Relaxed point defects in PBS4 (I-4)

Each is one defect in a periodic cell, named by the atoms that it adds and removes. Nearby atoms may have rearranged, and its site needn't be the most stable one. Unless it was free, the lattice is the bulk crystal's, which may come from another functional.

Be in place of one B atom (B7BeP8S32, charge +1), loosely relaxed in r2SCAN+rVV10:
48
Lattice="-10.578 0 0 0 -10.578 0 -5.289 -5.289 8.0259" pbc="T T T"
P -10.534 -5.125 0.021
P -5.306 -0.026 0.001
S -9.165 -9.475 0.992
S -4.253 -9.155 1.02
S -1.326 -7.079 0.986
S -6.49 -6.682 0.96
S -4.24 -3.911 1.027
S -9.431 -3.866 1.135
S -6.427 -1.402 1.057
S -1.054 -1.384 1.1
Be -10.118 -7.991 1.889
B -5.382 -7.904 1.965
B -5.322 -2.652 2.017
B -10.558 -2.602 2.106
S -12.079 -8.558 2.435
S -4.035 -12.134 2.954
S -6.567 -9.018 2.967
S -4.222 -6.715 2.975
S -11.788 -3.762 3.024
S -6.531 -3.759 3.025
S -9.308 -12.11 3.098
S -9.189 -6.689 3.086
P -2.816 -7.78 3.976
P -2.669 -2.668 4.015
P -7.904 -13.233 4.099
P -7.887 -7.871 4.063
S -3.756 -9.379 4.871
S -12.116 -6.555 4.981
S -12.158 -11.855 5.092
S -6.806 -11.814 5.122
S -9.036 -9.301 5.051
S -3.75 -4.079 5.05
S -6.739 -6.613 5.213
S -8.975 -4.065 5.15
B -7.979 -10.58 6.016
B -13.238 -10.531 5.981
B -13.203 -5.342 6.008
B -7.86 -5.327 6.098
S -11.935 -14.8 6.917
S -9.257 -11.67 6.945
S -12.026 -9.419 6.943
S -14.436 -6.525 6.893
S -6.563 -14.821 7.014
S -14.546 -11.619 6.99
S -6.797 -9.461 7.139
S -9.135 -6.412 7.069
P -10.648 -10.563 7.993
P -15.734 -5.38 8.024

Be in place of one B atom (B7BeP8S32, atomic moments summing to 0.7 μB), relaxed in r2SCAN+rVV10:
48
Lattice="-10.578 0 0 0 -10.578 0 -5.289 -5.289 8.0259" pbc="T T T"
P -0.067 -5.259 0.006
P -10.552 -0.026 -0.001
S -9.382 -9.323 1.009
S -4.188 -9.181 1.014
S -6.404 -6.699 0.994
S -1.205 -6.606 0.973
S -4.183 -3.896 1.039
S -6.403 -1.396 1.026
S -1.109 -1.42 1.022
S -9.493 -3.9 1.058
Be -10.597 -7.917 2.042
B -5.293 -7.927 1.99
B -10.586 -2.637 2.019
B -5.294 -2.633 1.999
S -9.334 -12.109 2.991
S -4.035 -12.107 2.962
S -11.934 -9.149 3.041
S -6.529 -9.02 2.971
S -4.042 -6.836 2.961
S -9.174 -6.732 2.985
S -11.814 -3.738 3.017
S -6.532 -3.741 2.972
P -7.934 -13.209 4.019
P -2.673 -13.225 4.033
P -2.667 -7.975 4.009
P -7.887 -7.872 4.037
S -9.036 -9.297 5.01
S -12.116 -6.566 5.021
S -3.774 -4.069 5.039
S -12.166 -11.837 5.097
S -6.826 -11.813 5.055
S -3.816 -9.324 5.106
S -6.755 -6.535 5.13
S -9.015 -4.053 5.059
B -7.944 -10.53 5.999
B -13.221 -5.318 5.991
B -7.89 -5.281 6.042
B -13.282 -10.569 6.059
S -6.671 -9.412 6.911
S -14.442 -6.441 6.948
S -11.971 -14.778 6.951
S -6.655 -14.753 7.014
S -14.504 -11.678 7.032
S -9.187 -11.653 6.957
S -11.992 -9.458 6.986
S -9.16 -6.393 6.987
P -10.588 -10.563 8.01
P -10.578 -5.293 8.01
